Relaxed surfaces of Ti9O17 (P-1)

Miller indices refer to the conventional cell with roughly a = 5.5 Å, b = 7.1 Å, c = 14.7 Å, alpha = 96.6°, beta = 90.4°, gamma = 108.5°. A slab's termination, or an adsorbate's site, needn't be the most stable one. Unless it was free, the lattice is the bulk crystal's, which may come from another functional.

A (-111) slab (68 O and 36 Ti atoms, net moment 7.9 μB), relaxed in RPBE with the first 45 atoms held:
104
Lattice="7.6113 0 0 0.552 15.9701 0 0 0 26.3678" pbc="T T F"
Ti 6.831 8.333 11.053
O 6.785 1.114 11.77
O 1.513 2.986 11.764
O 3.839 4.88 11.782
O 6.138 6.777 11.832
O 7.844 11.492 11.788
O 2.565 13.336 11.796
O 4.959 15.217 11.774
O 5.54 9.622 11.872
O 3.486 7.86 12.079
O 0.73 8.698 12.079
O 3 10.531 12.15
O 1.803 0.181 12.24
O 4.155 2.055 12.247
O 6.506 3.926 12.245
O 1.23 5.805 12.235
O 5.214 12.468 12.155
O 7.589 14.296 12.211
Ti 1.169 10.396 12.921
Ti 0.101 0.012 13.144
Ti 3.509 12.346 13.135
Ti 5.908 14.181 13.122
Ti 2.427 1.818 13.184
Ti 4.754 3.624 13.223
Ti 7.11 5.425 13.246
Ti 1.898 7.26 13.233
Ti 4.238 9.21 13.446
O 0.7 1.581 14.121
O 3.052 3.455 14.128
O 4.177 13.801 14.132
O 6.513 15.68 14.123
O 5.429 5.31 14.157
O 7.804 7.138 14.213
O 2.407 9.076 14.218
O 4.677 10.908 14.289
O 1.921 11.746 14.288
O 7.478 9.984 14.496
O 6.88 12.829 14.536
O 3.342 0.65 14.604
O 5.682 2.522 14.598
O 0.448 4.39 14.593
O 2.842 6.27 14.572
O 5.174 8.114 14.579
O 1.568 14.726 14.586
Ti 6.188 11.273 15.314
O 1.472 0.57 7.467
O 4.022 2.288 7.459
O 6.36 4.136 7.489
O 0.963 6.252 7.564
Ti 2.587 1.7 8.461
Ti 4.876 3.564 8.512
Ti 7.172 5.405 8.515
Ti 0.27 0.087 8.819
Ti 1.663 7.387 8.866
O 2.416 9.065 9.219
O 6.644 15.951 9.241
O 5.315 5.446 9.333
O 2.995 3.52 9.365
O 7.586 7.438 9.55
O 0.789 1.651 9.585
O 3.343 0.513 9.711
O 4.607 10.93 9.737
O 5.677 2.59 9.842
O 0.386 4.433 9.834
O 6.986 12.698 9.806
O 1.646 14.623 9.758
O 2.688 6.269 9.885
O 4.965 8.123 9.856
Ti 3.77 9.458 10.433
Ti 5.146 0.792 10.651
Ti 4.554 6.457 10.742
Ti 2.245 4.506 10.825
Ti 5.995 11.485 10.822
Ti 7.377 2.76 10.928
Ti 0.759 13.26 10.896
Ti 3.212 15.11 10.999
Ti 7.445 2.651 15.339
Ti 2.288 4.535 15.427
Ti 3.24 15.011 15.396
Ti 4.635 6.282 15.537
Ti 7.004 8.099 15.534
Ti 4.974 0.979 15.72
Ti 0.831 13.184 15.656
Ti 1.612 10.155 15.927
O 3.713 5.031 16.533
O 0.427 11.506 16.515
O 2.698 13.342 16.496
O 1.417 3.128 16.586
O 6.063 6.865 16.561
O 0.765 8.693 16.629
O 4.984 15.133 16.553
O 6.771 1.276 16.655
O 1.692 0.137 16.781
O 5.415 12.166 16.816
O 4.022 1.788 17.129
O 2.97 10.542 17.147
O 7.676 14.221 17.056
Ti 2.232 1.712 17.527
Ti 3.725 12.211 17.499
Ti 7.525 0.118 17.914
Ti 5.822 14.196 17.888
O 4.433 13.334 18.821
O 1.025 1.236 18.896
O 6.602 15.502 18.913

A (-111) slab (68 O and 36 Ti atoms, net moment 7.8 μB), relaxed in RPBE with the first 57 atoms held:
104
Lattice="7.6113 0 0 0.552 15.9701 0 0 0 26.3678" pbc="T T F"
O 1.472 0.57 6.217
O 4.022 2.288 6.209
O 6.36 4.136 6.239
O 0.963 6.252 6.314
Ti 2.587 1.7 7.211
Ti 4.876 3.564 7.262
Ti 7.172 5.405 7.265
Ti 0.27 0.087 7.569
Ti 1.663 7.387 7.616
O 2.416 9.065 7.969
O 6.644 15.951 7.991
O 2.995 3.52 8.115
O 5.315 5.446 8.083
O 0.789 1.651 8.335
O 7.586 7.438 8.3
O 3.343 0.513 8.461
O 4.607 10.93 8.487
O 1.646 14.623 8.508
O 5.677 2.59 8.592
O 0.386 4.433 8.584
O 2.688 6.269 8.635
O 4.965 8.123 8.606
O 6.986 12.698 8.556
Ti 3.77 9.458 9.183
Ti 5.146 0.792 9.401
Ti 4.554 6.457 9.492
Ti 2.245 4.506 9.575
Ti 5.995 11.485 9.572
Ti 0.759 13.26 9.646
Ti 7.377 2.76 9.678
Ti 3.212 15.11 9.749
Ti 6.831 8.333 9.803
O 6.785 1.114 10.52
O 1.513 2.986 10.514
O 3.839 4.88 10.532
O 7.844 11.492 10.538
O 2.565 13.336 10.546
O 4.959 15.217 10.524
O 6.138 6.777 10.582
O 5.54 9.622 10.622
O 3.486 7.86 10.829
O 0.73 8.698 10.829
O 3 10.531 10.9
O 5.214 12.468 10.905
O 1.803 0.181 10.99
O 4.155 2.055 10.997
O 6.506 3.926 10.995
O 1.23 5.805 10.985
O 7.589 14.296 10.961
Ti 1.169 10.396 11.671
Ti 0.101 0.012 11.894
Ti 2.427 1.818 11.934
Ti 3.509 12.346 11.885
Ti 5.908 14.181 11.872
Ti 4.754 3.624 11.973
Ti 7.11 5.425 11.996
Ti 1.898 7.26 11.983
Ti 4.183 9.258 12.188
O 0.631 1.642 12.909
O 3.008 3.501 12.946
O 4.181 13.838 12.865
O 6.487 15.662 12.866
O 5.363 5.331 12.956
O 7.746 7.102 12.974
O 2.355 9.101 13.021
O 4.675 10.942 13.031
O 1.935 11.757 12.995
O 7.358 9.943 13.229
O 6.921 12.928 13.168
O 1.546 14.733 13.255
O 3.303 0.736 13.376
O 2.712 6.315 13.38
O 5.587 2.619 13.515
O 0.322 4.451 13.5
O 5.036 8.192 13.462
Ti 6.308 11.42 13.912
Ti 7.393 2.676 14.141
Ti 2.226 4.551 14.222
Ti 3.271 15.033 14.159
Ti 4.573 6.306 14.305
Ti 6.923 8.07 14.253
Ti 0.944 13.264 14.373
Ti 4.904 1.003 14.536
Ti 1.564 10.124 14.675
O 7.988 11.532 15.144
O 2.709 13.337 15.224
O 3.62 5.084 15.328
O 6.043 6.83 15.304
O 4.967 15.13 15.312
O 6.731 1.272 15.443
O 1.38 3.117 15.379
O 0.65 8.714 15.378
O 1.657 0.121 15.532
O 5.43 12.178 15.453
O 7.676 14.218 15.764
O 2.917 10.524 15.889
O 3.985 1.768 15.978
Ti 3.765 12.157 16.18
Ti 2.185 1.695 16.306
Ti 5.835 14.147 16.606
Ti 7.501 0.095 16.663
O 4.455 13.234 17.526
O 0.995 1.201 17.669
O 6.601 15.428 17.667

A (-111) slab (68 O and 36 Ti atoms, net moment 7.9 μB), relaxed in RPBE with the first 54 atoms held:
104
Lattice="7.6113 0 0 0.552 15.9701 0 0 0 26.3678" pbc="T T F"
O 1.025 1.236 6.222
O 6.602 15.502 6.204
O 4.433 13.334 6.296
Ti 7.525 0.118 7.203
Ti 5.822 14.196 7.229
Ti 2.232 1.712 7.591
Ti 3.725 12.211 7.619
O 4.022 1.788 7.989
O 2.97 10.542 7.971
O 7.676 14.221 8.061
O 1.692 0.137 8.337
O 5.415 12.166 8.302
O 6.771 1.276 8.463
O 1.417 3.128 8.532
O 0.765 8.693 8.489
O 3.713 5.031 8.585
O 6.063 6.865 8.557
O 0.427 11.506 8.603
O 2.698 13.342 8.622
O 4.984 15.133 8.564
Ti 1.612 10.155 9.191
Ti 4.974 0.979 9.397
Ti 0.831 13.184 9.462
Ti 4.635 6.282 9.581
Ti 7.004 8.099 9.584
Ti 2.288 4.535 9.691
Ti 3.24 15.011 9.722
Ti 7.445 2.651 9.778
Ti 6.188 11.273 9.803
O 3.342 0.65 10.514
O 5.682 2.522 10.52
O 0.448 4.39 10.524
O 2.842 6.27 10.546
O 5.174 8.114 10.538
O 1.568 14.726 10.532
O 7.478 9.984 10.622
O 6.88 12.829 10.582
O 4.677 10.908 10.829
O 1.921 11.746 10.829
O 7.804 7.138 10.905
O 2.407 9.076 10.9
O 0.7 1.581 10.997
O 3.052 3.455 10.99
O 5.429 5.31 10.961
O 4.177 13.801 10.985
O 6.513 15.68 10.995
Ti 4.238 9.21 11.671
Ti 2.427 1.818 11.934
Ti 4.754 3.624 11.894
Ti 7.11 5.425 11.872
Ti 1.898 7.26 11.885
Ti 0.101 0.012 11.973
Ti 3.509 12.346 11.983
Ti 5.908 14.181 11.996
Ti 1.245 10.354 12.17
O 4.16 2.092 12.848
O 6.515 3.892 12.848
O 1.876 0.149 12.922
O 1.205 5.81 12.855
O 3.473 7.848 12.986
O 0.725 8.68 13.024
O 3.055 10.511 13.025
O 5.269 12.504 12.978
O 7.656 14.264 12.951
O 6.089 6.657 13.173
O 5.666 9.681 13.229
O 1.525 3.004 13.291
O 3.85 4.85 13.318
O 6.816 1.057 13.394
O 7.985 11.447 13.416
O 2.718 13.299 13.472
O 5.083 15.147 13.514
Ti 6.71 8.186 13.896
Ti 7.403 2.76 14.185
Ti 0.839 13.244 14.236
Ti 3.27 15.104 14.17
Ti 2.205 4.494 14.314
Ti 6.085 11.524 14.252
Ti 4.437 6.387 14.357
Ti 5.233 0.743 14.575
Ti 3.827 9.504 14.691
O 5.022 8.108 15.137
O 2.661 6.291 15.211
O 5.7 2.585 15.293
O 0.384 4.44 15.271
O 7.027 12.727 15.306
O 7.57 7.455 15.445
O 4.74 10.917 15.385
O 1.698 14.633 15.403
O 3.401 0.532 15.453
O 0.837 1.664 15.544
O 3.007 3.532 15.761
O 5.301 5.458 15.768
O 2.475 9.095 15.898
O 6.693 15.954 16
Ti 1.615 7.459 16.183
Ti 0.341 0.1 16.335
Ti 4.895 3.582 16.603
Ti 7.152 5.446 16.57
Ti 2.625 1.728 16.675
O 0.924 6.355 17.503
O 6.38 4.183 17.618
O 1.518 0.595 17.683
O 4.047 2.331 17.684

A (-111) slab with CO added as an adsorbate (1 C, 69 O and 36 Ti atoms, net moment 7.8 μB), relaxed in RPBE with the first 54 atoms held:
106
Lattice="7.6113 0 0 0.552 15.9701 0 0 0 26.3678" pbc="T T F"
O 1.025 1.236 6.222
O 6.602 15.502 6.204
O 4.433 13.334 6.296
Ti 7.525 0.118 7.203
Ti 5.822 14.196 7.229
Ti 2.232 1.712 7.591
Ti 3.725 12.211 7.619
O 4.022 1.788 7.989
O 2.97 10.542 7.971
O 7.676 14.221 8.061
O 1.692 0.137 8.337
O 5.415 12.166 8.302
O 6.771 1.276 8.463
O 1.417 3.128 8.532
O 0.765 8.693 8.489
O 3.713 5.031 8.585
O 6.063 6.865 8.557
O 0.427 11.506 8.603
O 2.698 13.342 8.622
O 4.984 15.133 8.564
Ti 1.612 10.155 9.191
Ti 4.974 0.979 9.397
Ti 0.831 13.184 9.462
Ti 4.635 6.282 9.581
Ti 7.004 8.099 9.584
Ti 2.288 4.535 9.691
Ti 3.24 15.011 9.722
Ti 7.445 2.651 9.778
Ti 6.188 11.273 9.803
O 3.342 0.65 10.514
O 5.682 2.522 10.52
O 0.448 4.39 10.524
O 2.842 6.27 10.546
O 5.174 8.114 10.538
O 1.568 14.726 10.532
O 7.478 9.984 10.622
O 6.88 12.829 10.582
O 4.677 10.908 10.829
O 1.921 11.746 10.829
O 7.804 7.138 10.905
O 2.407 9.076 10.9
O 0.7 1.581 10.997
O 3.052 3.455 10.99
O 5.429 5.31 10.961
O 4.177 13.801 10.985
O 6.513 15.68 10.995
Ti 4.238 9.21 11.671
Ti 2.427 1.818 11.934
Ti 4.754 3.624 11.894
Ti 7.11 5.425 11.872
Ti 1.898 7.26 11.885
Ti 0.101 0.012 11.973
Ti 3.509 12.346 11.983
Ti 5.908 14.181 11.996
Ti 1.241 10.359 12.171
O 4.165 2.092 12.842
O 6.516 3.915 12.833
O 1.864 0.151 12.925
O 1.2 5.815 12.85
O 3.471 7.851 12.978
O 0.726 8.681 13.021
O 3.053 10.512 13.026
O 5.268 12.505 12.978
O 7.644 14.276 12.956
O 6.087 6.672 13.167
O 5.664 9.687 13.228
O 6.821 1.095 13.349
O 1.536 2.998 13.303
O 3.846 4.861 13.312
O 7.981 11.446 13.415
O 2.708 13.297 13.466
O 5.04 15.144 13.476
Ti 6.71 8.195 13.892
Ti 0.844 13.254 14.244
Ti 3.245 15.11 14.181
Ti 7.444 2.713 14.259
Ti 2.196 4.503 14.306
Ti 6.087 11.528 14.253
Ti 4.437 6.39 14.352
Ti 5.222 0.759 14.505
Ti 3.824 9.512 14.693
O 5.016 8.113 15.131
O 2.662 6.309 15.203
O 5.681 2.586 15.265
O 0.384 4.456 15.268
O 7.027 12.718 15.315
O 3.395 0.533 15.419
O 7.567 7.476 15.444
O 4.739 10.921 15.388
O 1.695 14.598 15.429
O 0.783 1.664 15.603
O 3.003 3.563 15.742
O 5.304 5.474 15.757
O 2.475 9.104 15.904
O 6.698 15.946 15.863
Ti 1.612 7.467 16.181
Ti 0.306 0 16.469
Ti 2.596 1.725 16.635
Ti 4.881 3.577 16.584
Ti 7.144 5.451 16.568
O 0.917 6.365 17.5
O 4.044 2.339 17.648
O 6.37 4.187 17.607
O 1.595 0.632 17.714
C 7.753 14.628 18.267
O 7.353 14.109 19.199

A (-111) slab with CO added as an adsorbate (1 C, 69 O and 36 Ti atoms, net moment 7.9 μB), relaxed in RPBE with the first 57 atoms held:
106
Lattice="7.6113 0 0 0.552 15.9701 0 0 0 26.3678" pbc="T T F"
O 1.472 0.57 6.217
O 4.022 2.288 6.209
O 6.36 4.136 6.239
O 0.963 6.252 6.314
Ti 2.587 1.7 7.211
Ti 4.876 3.564 7.262
Ti 7.172 5.405 7.265
Ti 0.27 0.087 7.569
Ti 1.663 7.387 7.616
O 2.416 9.065 7.969
O 6.644 15.951 7.991
O 2.995 3.52 8.115
O 5.315 5.446 8.083
O 0.789 1.651 8.335
O 7.586 7.438 8.3
O 3.343 0.513 8.461
O 4.607 10.93 8.487
O 1.646 14.623 8.508
O 5.677 2.59 8.592
O 0.386 4.433 8.584
O 2.688 6.269 8.635
O 4.965 8.123 8.606
O 6.986 12.698 8.556
Ti 3.77 9.458 9.183
Ti 5.146 0.792 9.401
Ti 4.554 6.457 9.492
Ti 2.245 4.506 9.575
Ti 5.995 11.485 9.572
Ti 0.759 13.26 9.646
Ti 7.377 2.76 9.678
Ti 3.212 15.11 9.749
Ti 6.831 8.333 9.803
O 6.785 1.114 10.52
O 1.513 2.986 10.514
O 3.839 4.88 10.532
O 7.844 11.492 10.538
O 2.565 13.336 10.546
O 4.959 15.217 10.524
O 6.138 6.777 10.582
O 5.54 9.622 10.622
O 3.486 7.86 10.829
O 0.73 8.698 10.829
O 3 10.531 10.9
O 5.214 12.468 10.905
O 1.803 0.181 10.99
O 4.155 2.055 10.997
O 6.506 3.926 10.995
O 1.23 5.805 10.985
O 7.589 14.296 10.961
Ti 1.169 10.396 11.671
Ti 0.101 0.012 11.894
Ti 2.427 1.818 11.934
Ti 3.509 12.346 11.885
Ti 5.908 14.181 11.872
Ti 4.754 3.624 11.973
Ti 7.11 5.425 11.996
Ti 1.898 7.26 11.983
Ti 4.183 9.255 12.188
O 6.496 15.661 12.848
O 0.641 1.642 12.91
O 4.18 13.817 12.853
O 3.017 3.491 12.95
O 5.363 5.333 12.953
O 7.744 7.101 12.973
O 2.356 9.1 13.022
O 4.676 10.935 13.021
O 1.936 11.758 12.978
O 7.362 9.935 13.224
O 6.926 12.922 13.159
O 3.299 0.704 13.34
O 1.539 14.745 13.271
O 2.712 6.317 13.377
O 5.619 2.627 13.488
O 0.326 4.45 13.492
O 5.035 8.191 13.463
Ti 6.311 11.415 13.902
Ti 7.414 2.671 14.15
Ti 2.218 4.538 14.233
Ti 3.225 15.091 14.236
Ti 4.567 6.304 14.3
Ti 6.92 8.065 14.254
Ti 0.95 13.255 14.364
Ti 4.906 1.013 14.499
Ti 1.566 10.11 14.68
O 7.991 11.52 15.132
O 2.712 13.325 15.217
O 3.619 5.092 15.334
O 6.038 6.826 15.304
O 4.985 15.143 15.289
O 6.73 1.276 15.414
O 1.374 3.156 15.402
O 0.648 8.705 15.383
O 5.433 12.153 15.441
O 1.706 0.124 15.607
O 7.679 14.191 15.74
O 3.972 1.797 15.856
O 2.915 10.517 15.893
Ti 3.771 12.152 16.172
Ti 2.21 1.812 16.467
Ti 7.533 0.098 16.625
Ti 5.847 14.154 16.585
O 4.463 13.233 17.509
O 6.606 15.414 17.636
O 0.901 1.174 17.715
C 2.894 3.172 18.231
O 3.288 3.719 19.151
